Relaxed structures from a DFT study of the etch step (*Si)SiF3 + HF(g) → *SiH + SiF4(g) (HF breaking the last Si-Si back bond; once the site has reacted with 2 F2) on Si(100)-(2×1), with one F on each dimer atom

They can include metastable forms and reference structures, such as a clean host or a free molecule. Learned potentials proposed many of the starting structures, and made any amorphous part.

A slab (F12H16Si56), relaxed in r2SCAN+rVV10 with the first 32 atoms held:
84
Lattice="10.8715 0 0 0 10.8715 0 0 0 25" pbc="T T F"
H 0.81 0.81 6
H 6.24 0.8 6
H 1.91 1.91 6
H 7.35 1.91 6
H 3.52 3.52 6
H 8.96 3.52 6
H 4.63 4.63 6
H 10.07 4.63 6
H 0.8 6.24 6
H 6.24 6.24 6
H 1.91 7.35 6
H 7.35 7.35 6
H 3.52 8.96 6
H 8.96 8.96 6
H 4.63 10.07 6
H 10.07 10.07 6
Si 0 0 6.93
Si 5.44 0 6.93
Si 2.72 2.72 6.93
Si 8.15 2.72 6.93
Si 0 5.44 6.93
Si 5.44 5.44 6.93
Si 2.72 8.15 6.93
Si 8.15 8.15 6.93
Si 4.08 1.36 8.29
Si 9.51 1.36 8.29
Si 1.36 4.08 8.29
Si 6.79 4.08 8.29
Si 4.08 6.79 8.29
Si 9.51 6.79 8.29
Si 1.36 9.51 8.29
Si 6.79 9.51 8.29
Si 8.132 0.019 9.648
Si 5.455 2.708 9.649
Si 10.854 2.739 9.636
Si 2.698 5.459 9.65
Si 0.024 8.13 9.65
Si 2.741 10.847 9.616
Si 8.153 5.425 9.674
Si 5.424 8.153 9.651
Si 1.335 1.312 10.896
Si 4.056 4.068 10.942
Si 9.498 9.493 10.931
Si 6.734 6.758 11.01
Si 4.094 9.534 11.024
Si 6.802 1.379 11.07
Si 9.547 4.096 11.068
Si 1.389 6.815 11.085
Si 2.713 2.644 12.199
Si 8.148 8.135 12.27
Si 10.853 10.861 12.257
Si 8.172 2.756 12.442
Si 5.333 5.395 12.378
Si 2.747 8.23 12.437
Si 5.437 10.87 12.436
Si 0.044 5.449 12.486
Si 9.564 1.324 13.707
Si 3.996 1.376 13.706
Si 1.398 3.885 13.66
Si 9.486 6.863 13.74
Si 6.907 9.525 13.711
Si 1.302 9.588 13.731
Si 6.772 4.148 13.751
Si 4.168 6.912 13.78
F 2.632 4.464 14.576
Si 7.688 5.967 14.946
Si 6.047 7.746 14.924
Si 10.366 8.688 14.932
Si 8.69 10.407 14.927
Si 2.202 0.498 14.964
Si 0.469 2.182 14.954
Si 5.456 2.673 15.01
F 1.303 6.374 15.467
F 6.459 1.616 15.669
Si 2.849 6.693 15.694
F 4.723 3.407 16.207
F 2.817 8.195 16.206
F 0.067 2.622 16.438
F 5.665 8.084 16.444
F 2.618 0.156 16.467
F 8.049 5.576 16.455
F 10.671 8.394 16.474
F 8.371 10.72 16.46
F 3.376 5.801 16.868

A slab (F13H17Si56), relaxed in r2SCAN+rVV10 with the first 32 atoms held:
86
Lattice="10.8715 0 0 0 10.8715 0 0 0 25" pbc="T T F"
H 0.81 0.81 6
H 6.24 0.8 6
H 1.91 1.91 6
H 7.35 1.91 6
H 3.52 3.52 6
H 8.96 3.52 6
H 4.63 4.63 6
H 10.07 4.63 6
H 0.8 6.24 6
H 6.24 6.24 6
H 1.91 7.35 6
H 7.35 7.35 6
H 3.52 8.96 6
H 8.96 8.96 6
H 4.63 10.07 6
H 10.07 10.07 6
Si 0 0 6.93
Si 5.44 0 6.93
Si 2.72 2.72 6.93
Si 8.15 2.72 6.93
Si 0 5.44 6.93
Si 5.44 5.44 6.93
Si 2.72 8.15 6.93
Si 8.15 8.15 6.93
Si 4.08 1.36 8.29
Si 9.51 1.36 8.29
Si 1.36 4.08 8.29
Si 6.79 4.08 8.29
Si 4.08 6.79 8.29
Si 9.51 6.79 8.29
Si 1.36 9.51 8.29
Si 6.79 9.51 8.29
Si 8.131 0.026 9.645
Si 10.848 2.74 9.637
Si 0.029 8.13 9.65
Si 5.423 8.147 9.649
Si 2.74 10.845 9.615
Si 5.456 2.71 9.653
Si 8.15 5.424 9.673
Si 2.704 5.458 9.651
Si 1.334 1.314 10.89
Si 9.502 9.501 10.919
Si 4.066 4.075 10.952
Si 6.731 6.755 11.011
Si 4.093 9.525 11.02
Si 6.804 1.383 11.076
Si 9.533 4.092 11.071
Si 1.396 6.812 11.086
Si 2.713 2.644 12.19
Si 8.147 8.145 12.246
Si 10.852 10.865 12.254
Si 5.345 5.394 12.405
Si 2.754 8.224 12.448
Si 5.442 10.856 12.421
Si 8.156 2.766 12.468
Si 0.039 5.447 12.47
Si 1.389 3.883 13.643
Si 9.564 1.327 13.709
Si 3.995 1.355 13.676
Si 9.477 6.871 13.699
Si 6.91 9.516 13.7
Si 1.297 9.585 13.727
Si 6.763 4.154 13.817
Si 4.192 6.922 13.808
F 2.62 4.487 14.554
Si 10.355 8.682 14.913
Si 8.687 10.406 14.917
Si 2.207 0.493 14.952
Si 0.477 2.18 14.951
Si 5.418 2.642 15.017
Si 7.732 5.978 14.98
Si 6.075 7.757 14.966
F 1.259 6.39 15.397
F 6.422 1.608 15.707
Si 2.801 6.679 15.667
F 4.557 3.276 16.195
F 2.791 8.149 16.259
F 0.091 2.623 16.439
F 8.333 5.608 16.41
F 5.667 8.211 16.445
F 2.635 0.15 16.451
F 10.654 8.378 16.455
F 8.364 10.714 16.45
F 3.225 5.731 16.867
F 5.845 5.44 17.049
H 4.941 5.266 17.189

A slab (F13H17Si56), relaxed in r2SCAN+rVV10 with the first 32 atoms held:
86
Lattice="10.8715 0 0 0 10.8715 0 0 0 25" pbc="T T F"
H 0.81 0.81 6
H 6.24 0.8 6
H 1.91 1.91 6
H 7.35 1.91 6
H 3.52 3.52 6
H 8.96 3.52 6
H 4.63 4.63 6
H 10.07 4.63 6
H 0.8 6.24 6
H 6.24 6.24 6
H 1.91 7.35 6
H 7.35 7.35 6
H 3.52 8.96 6
H 8.96 8.96 6
H 4.63 10.07 6
H 10.07 10.07 6
Si 0 0 6.93
Si 5.44 0 6.93
Si 2.72 2.72 6.93
Si 8.15 2.72 6.93
Si 0 5.44 6.93
Si 5.44 5.44 6.93
Si 2.72 8.15 6.93
Si 8.15 8.15 6.93
Si 4.08 1.36 8.29
Si 9.51 1.36 8.29
Si 1.36 4.08 8.29
Si 6.79 4.08 8.29
Si 4.08 6.79 8.29
Si 9.51 6.79 8.29
Si 1.36 9.51 8.29
Si 6.79 9.51 8.29
Si 8.134 0.02 9.645
Si 5.455 2.711 9.648
Si 10.855 2.739 9.64
Si 2.698 5.457 9.649
Si 0.026 8.126 9.647
Si 2.737 10.852 9.618
Si 8.153 5.424 9.675
Si 5.423 8.151 9.651
Si 1.339 1.321 10.908
Si 4.056 4.069 10.944
Si 9.505 9.495 10.923
Si 6.736 6.76 11.011
Si 4.09 9.531 11.019
Si 6.81 1.387 11.064
Si 9.545 4.095 11.072
Si 1.376 6.797 11.085
Si 2.713 2.66 12.217
Si 8.157 8.138 12.261
Si 10.854 10.859 12.259
Si 5.442 0.006 12.411
Si 5.341 5.388 12.381
Si 2.733 8.218 12.421
Si 8.175 2.757 12.453
Si 0.035 5.436 12.503
Si 9.573 1.325 13.716
Si 4.01 1.37 13.691
Si 1.383 3.872 13.695
Si 9.465 6.853 13.746
Si 6.917 9.548 13.678
Si 1.3 9.568 13.723
Si 6.773 4.147 13.769
Si 4.172 6.924 13.758
F 2.569 4.508 14.631
Si 2.232 0.465 14.938
Si 6.049 7.782 14.879
Si 10.352 8.684 14.924
Si 8.686 10.41 14.922
Si 0.5 2.125 14.973
Si 5.452 2.665 15.014
Si 7.647 5.994 14.955
F 6.453 1.617 15.688
F 1.416 6.45 15.691
Si 2.988 6.768 15.756
F 10.298 4.839 15.878
F 4.693 3.394 16.198
H 0.066 5.422 16.227
F 2.959 8.275 16.243
F 2.649 0.144 16.446
F 5.686 8.122 16.405
F 0.171 2.376 16.515
F 7.852 5.696 16.51
F 10.645 8.371 16.469
F 8.357 10.707 16.456
F 3.579 5.881 16.902

A slab (F13H17Si56), relaxed in r2SCAN+rVV10 with the first 32 atoms held:
86
Lattice="10.8715 0 0 0 10.8715 0 0 0 25" pbc="T T F"
H 0.81 0.81 6
H 6.24 0.8 6
H 1.91 1.91 6
H 7.35 1.91 6
H 3.52 3.52 6
H 8.96 3.52 6
H 4.63 4.63 6
H 10.07 4.63 6
H 0.8 6.24 6
H 6.24 6.24 6
H 1.91 7.35 6
H 7.35 7.35 6
H 3.52 8.96 6
H 8.96 8.96 6
H 4.63 10.07 6
H 10.07 10.07 6
Si 0 0 6.93
Si 5.44 0 6.93
Si 2.72 2.72 6.93
Si 8.15 2.72 6.93
Si 0 5.44 6.93
Si 5.44 5.44 6.93
Si 2.72 8.15 6.93
Si 8.15 8.15 6.93
Si 4.08 1.36 8.29
Si 9.51 1.36 8.29
Si 1.36 4.08 8.29
Si 6.79 4.08 8.29
Si 4.08 6.79 8.29
Si 9.51 6.79 8.29
Si 1.36 9.51 8.29
Si 6.79 9.51 8.29
Si 8.13 0.026 9.644
Si 10.85 2.739 9.636
Si 5.422 8.149 9.649
Si 2.74 10.845 9.617
Si 5.455 2.709 9.653
Si 8.15 5.425 9.672
Si 2.705 5.458 9.651
Si 0.029 8.129 9.651
Si 1.335 1.316 10.893
Si 9.501 9.503 10.919
Si 4.065 4.074 10.954
Si 6.729 6.756 11.009
Si 4.092 9.524 11.025
Si 6.803 1.381 11.075
Si 9.535 4.092 11.066
Si 1.399 6.813 11.086
Si 2.713 2.647 12.196
Si 8.142 8.148 12.243
Si 10.854 10.864 12.254
Si 5.346 5.394 12.404
Si 5.436 10.862 12.426
Si 8.16 2.763 12.461
Si 0.039 5.446 12.464
Si 2.759 8.219 12.455
Si 1.382 3.883 13.648
Si 9.562 1.324 13.707
Si 3.996 1.366 13.688
Si 9.482 6.877 13.687
Si 6.906 9.52 13.702
Si 1.301 9.587 13.727
Si 6.771 4.149 13.805
Si 4.188 6.905 13.82
F 2.602 4.485 14.57
Si 6.081 7.743 14.946
Si 10.357 8.683 14.909
Si 8.687 10.404 14.916
Si 2.206 0.496 14.955
Si 0.471 2.179 14.953
Si 5.427 2.654 15.025
Si 7.744 5.972 14.96
F 1.245 6.442 15.312
F 6.432 1.605 15.696
Si 2.783 6.672 15.674
F 4.606 3.317 16.202
F 2.799 8.165 16.222
F 0.076 2.619 16.44
F 8.333 5.617 16.403
F 2.629 0.151 16.457
F 5.713 8.155 16.465
F 10.645 8.375 16.454
F 8.363 10.705 16.453
F 3.108 5.752 16.898
F 5.786 5.56 17.158
H 5.704 6.339 17.652

A slab (F13H17Si56), relaxed in r2SCAN+rVV10 with the first 32 atoms held:
86
Lattice="10.8715 0 0 0 10.8715 0 0 0 25" pbc="T T F"
H 0.81 0.81 6
H 6.24 0.8 6
H 1.91 1.91 6
H 7.35 1.91 6
H 3.52 3.52 6
H 8.96 3.52 6
H 4.63 4.63 6
H 10.07 4.63 6
H 0.8 6.24 6
H 6.24 6.24 6
H 1.91 7.35 6
H 7.35 7.35 6
H 3.52 8.96 6
H 8.96 8.96 6
H 4.63 10.07 6
H 10.07 10.07 6
Si 0 0 6.93
Si 5.44 0 6.93
Si 2.72 2.72 6.93
Si 8.15 2.72 6.93
Si 0 5.44 6.93
Si 5.44 5.44 6.93
Si 2.72 8.15 6.93
Si 8.15 8.15 6.93
Si 4.08 1.36 8.29
Si 9.51 1.36 8.29
Si 1.36 4.08 8.29
Si 6.79 4.08 8.29
Si 4.08 6.79 8.29
Si 9.51 6.79 8.29
Si 1.36 9.51 8.29
Si 6.79 9.51 8.29
Si 8.131 0.02 9.647
Si 5.454 2.709 9.65
Si 10.854 2.739 9.637
Si 0.025 8.129 9.649
Si 2.741 10.848 9.615
Si 8.154 5.425 9.674
Si 2.699 5.458 9.65
Si 5.424 8.152 9.651
Si 1.336 1.313 10.895
Si 4.056 4.068 10.946
Si 9.498 9.492 10.928
Si 6.732 6.756 11.01
Si 4.093 9.534 11.022
Si 6.801 1.38 11.07
Si 9.548 4.097 11.069
Si 1.39 6.815 11.085
Si 2.711 2.643 12.202
Si 8.147 8.135 12.266
Si 10.852 10.861 12.254
Si 5.435 -0.001 12.433
Si 8.169 2.759 12.442
Si 5.331 5.398 12.383
Si 2.75 8.227 12.436
Si 0.049 5.447 12.488
Si 9.566 1.328 13.702
Si 3.995 1.373 13.707
Si 1.402 3.886 13.668
Si 9.483 6.857 13.735
Si 6.905 9.525 13.705
Si 1.306 9.589 13.727
Si 6.768 4.148 13.756
Si 4.164 6.91 13.786
F 2.64 4.458 14.579
Si 7.685 5.969 14.947
Si 6.047 7.748 14.921
Si 10.357 8.695 14.906
Si 8.685 10.413 14.917
Si 2.199 0.498 14.966
Si 0.468 2.182 14.957
Si 5.46 2.662 15.013
F 1.328 6.381 15.476
F 6.474 1.599 15.647
Si 2.87 6.704 15.723
F 4.734 3.374 16.225
F 2.848 8.222 16.185
F 0.055 2.607 16.442
F 5.676 8.095 16.441
F 2.604 0.149 16.47
F 8.055 5.588 16.456
F 10.647 8.416 16.474
F 8.381 10.71 16.457
F 3.477 5.8 16.841
H 0.699 7.559 17.817
F 1.33 6.993 18.193
